Ta7TiAu4 (I4mm)

Ta7TiAu4 was derived from Nb2Au (P4/nmm; itself a constructed crystal) by replacing 87.5% of the Nb by Ta in an ordered pattern, then replacing Nb by Ti.

Method
We optimised the atoms and lattice with plane-wave r2SCAN, keeping the symmetry. For comparison we relaxed it with the hybrid HSE06 and the machine-learned potential PET-OMat-S.

Computing times, on virtual CPUs of a shared AMD EPYC server
Method | k-points | One run
r2SCAN | 7×7×7 | 2.9 min on 1 CPU
r2SCAN (second run) | 7×7×7 | 1.9 min on 1 CPU
HSE06 | 7×7×7 | 1.7 min on 16 CPUs
PET-OMat-S | n/a | under 1 s on 1 CPU
One run is the wall time to compute the 12-atom cell from scratch, at fixed geometry with those k-points, plus any analysis of its bands, orbitals and charges, which differs between methods.

HSE06 tends to make a metal's bands too wide and its moments too large, so a GGA is often nearer to measurement. The density of states is a broadened average over interpolated bands, and can be 20% or more from the value at the Fermi level itself.

Structure
The crystal is tetragonal (I4mm). Its primitive cell in POSCAR format:
Ta7TiAu4
1.0
-3.3626 3.3626 0
-3.3626 -3.3626 0
3.3626 0 9.3375
Ta Ti Au
7 1 4
Direct
0.7926 0.7926 0.0853
0.2926 0.2926 0.0853
0.7069 0.2069 0.9138
0.1222 0.1222 0.7444
0.6222 0.6222 0.7444
0.376 0.876 0.2521
0.8776 0.3776 0.2551
0.209 0.709 0.918
0.9578 0.9578 0.4156
0.4578 0.4578 0.4156
0.5416 0.0416 0.5833
0.0436 0.5436 0.5872

Stability
At 0 K, PET-OMat-S finds no imaginary vibration in a supercell of 48 atoms.

Properties
Property | Method and value
Formation energy (eV/atom) | r2SCAN gives −0.112, HSE06 gives −0.119, PET-OMat-S gives −0.101
Volume per atom (Å³) | r2SCAN gives 17.60, HSE06 gives 17.59, PET-OMat-S gives 17.82
Bulk modulus (GPa) | PET-OMat-S gives 181
Density of states within 0.4 eV of E_F (states/eV per atom) | r2SCAN gives 0.80, HSE06 gives 0.64

It has no band gap in r2SCAN, and the states at the Fermi level are mainly Ta d. It has none in HSE06 either.